Relaxed structures: Y2CoNiO6

In Y2CoNiO6, one Ni atom in 4 was replaced by Mg or Zn. All runs used one cell of 40 atoms, in which the atoms and the lattice relaxed.

Y2CoNiO6 (R-3), spin-polarized, relaxed in HSE06:
{"group": "R-3", "cell": {"a": 5.395, "c": 12.529}, "sites": [["Co", "3b", 0, 0, 0.5], ["Ni", "3a", 0, 0, 0], ["O", "18f", 0.0214, 0.6004, 0.2505], ["Y", "6c", 0, 0, 0.2566]]}

Y2CoNiO6 (R-3), spin-polarized, relaxed in PBEsol (doubtful):
{"group": "R-3", "cell": {"a": 5.352, "c": 12.242}, "sites": [["Co", "3b", 0, 0, 0.5], ["Ni", "3a", 0, 0, 0], ["O", "18f", 0.0044, 0.5888, 0.2501], ["Y", "6c", 0, 0, 0.2515]]}

Y2CoNiO6 (R-3), spin-polarized, relaxed in r2SCAN+rVV10:
{"group": "R-3", "cell": {"a": 5.381, "c": 12.437}, "sites": [["Co", "3b", 0, 0, 0.5], ["Ni", "3a", 0, 0, 0], ["O", "18f", 0.0146, 0.5944, 0.2505], ["Y", "6c", 0, 0, 0.2532]]}

Mg substituting for Ni in Y2CoNiO6 (R-3), 1 in 4, spin-polarized, relaxed in HSE06:
{"group": "R-3", "cell": {"a": 10.785, "c": 12.565}, "sites": [["Co", "3b", 0, 0, 0.5], ["Co", "9d", 0, 0.5, 0.5], ["Mg", "3a", 0, 0, 0], ["Ni", "9e", 0, 0.5, 0], ["O", "18f", 0.0115, 0.7101, 0.7491], ["O", "18f", 0.0119, 0.2116, 0.7484], ["O", "18f", 0.0337, 0.1561, 0.4163], ["O", "18f", 0.0443, 0.8678, 0.9153], ["Y", "6c", 0, 0, 0.2574], ["Y", "18f", 0.0001, 0.5012, 0.2573]]}

Mg substituting for Ni in Y2CoNiO6 (R-3), 1 in 4, spin-polarized, relaxed in PBEsol (doubtful):
{"group": "R-3", "cell": {"a": 10.702, "c": 12.406}, "sites": [["Co", "3b", 0, 0, 0.5], ["Co", "9d", 0, 0.5, 0.5], ["Mg", "3a", 0, 0, 0], ["Ni", "9e", 0, 0.5, 0], ["O", "18f", 0.0038, 0.2952, 0.2456], ["O", "18f", 0.0046, 0.7971, 0.244], ["O", "18f", 0.0327, 0.16, 0.4135], ["O", "18f", 0.0536, 0.8719, 0.9218], ["Y", "6c", 0, 0, 0.2635], ["Y", "18f", 0.0082, 0.5024, 0.7523]]}

Mg substituting for Ni in Y2CoNiO6 (R-3), 1 in 4, spin-polarized, relaxed in r2SCAN:
{"group": "R-3", "cell": {"a": 10.787, "c": 12.538}, "sites": [["Co", "3b", 0, 0, 0.5], ["Co", "9d", 0, 0.5, 0.5], ["Mg", "3a", 0, 0, 0], ["Ni", "9e", 0, 0.5, 0], ["O", "18f", 0.0078, 0.2102, 0.7493], ["O", "18f", 0.0087, 0.7098, 0.7488], ["O", "18f", 0.0358, 0.1589, 0.4161], ["O", "18f", 0.0448, 0.8692, 0.9155], ["Y", "6c", 0, 0, 0.2559], ["Y", "18f", 0.0005, 0.4992, 0.7457]]}

Zn substituting for Ni in Y2CoNiO6 (R-3), 1 in 4, spin-polarized, relaxed in HSE06:
{"group": "R-3", "cell": {"a": 10.807, "c": 12.565}, "sites": [["Co", "3b", 0, 0, 0.5], ["Co", "9d", 0, 0.5, 0.5], ["Ni", "9e", 0, 0.5, 0], ["O", "18f", 0.0112, 0.2107, 0.7493], ["O", "18f", 0.0128, 0.7109, 0.7477], ["O", "18f", 0.0344, 0.1563, 0.4164], ["O", "18f", 0.0424, 0.8644, 0.915], ["Y", "6c", 0, 0, 0.256], ["Y", "18f", 0.0018, 0.501, 0.2579], ["Zn", "3a", 0, 0, 0]]}

Zn substituting for Ni in Y2CoNiO6 (R-3), 1 in 4, spin-polarized, relaxed in PBEsol (doubtful):
{"group": "R-3", "cell": {"a": 10.725, "c": 12.439}, "sites": [["Co", "3b", 0, 0, 0.5], ["Co", "9d", 0, 0.5, 0.5], ["Ni", "9e", 0, 0.5, 0], ["O", "18f", 0.0053, 0.2949, 0.2442], ["O", "18f", 0.0057, 0.7992, 0.2419], ["O", "18f", 0.0319, 0.1594, 0.4135], ["O", "18f", 0.054, 0.8672, 0.9254], ["Y", "6c", 0, 0, 0.266], ["Y", "18f", 0.0076, 0.5034, 0.7536], ["Zn", "3a", 0, 0, 0]]}

Zn substituting for Ni in Y2CoNiO6 (R-3), 1 in 4, spin-polarized, relaxed in r2SCAN:
{"group": "R-3", "cell": {"a": 10.81, "c": 12.523}, "sites": [["Co", "3b", 0, 0, 0.5], ["Co", "9d", 0, 0.5, 0.5], ["Ni", "9e", 0, 0.5, 0], ["O", "18f", 0.0077, 0.2097, 0.7499], ["O", "18f", 0.01, 0.7106, 0.7475], ["O", "18f", 0.0364, 0.1589, 0.4161], ["O", "18f", 0.0429, 0.8664, 0.9156], ["Y", "6c", 0, 0, 0.2546], ["Y", "18f", 0.0011, 0.5006, 0.2553], ["Zn", "3a", 0, 0, 0]]}

Zn substituting for Ni in Y2CoNiO6 (R-3), 1 in 4, spin-polarized, relaxed in r2SCAN+rVV10:
{"group": "R-3", "cell": {"a": 10.782, "c": 12.466}, "sites": [["Co", "3b", 0, 0, 0.5], ["Co", "9d", 0, 0.5, 0.5], ["Ni", "9e", 0, 0.5, 0], ["O", "18f", 0.007, 0.2098, 0.7502], ["O", "18f", 0.0098, 0.711, 0.7473], ["O", "18f", 0.0369, 0.1593, 0.4163], ["O", "18f", 0.0428, 0.8669, 0.9153], ["Y", "6c", 0, 0, 0.2534], ["Y", "18f", 0.0011, 0.5004, 0.2544], ["Zn", "3a", 0, 0, 0]]}
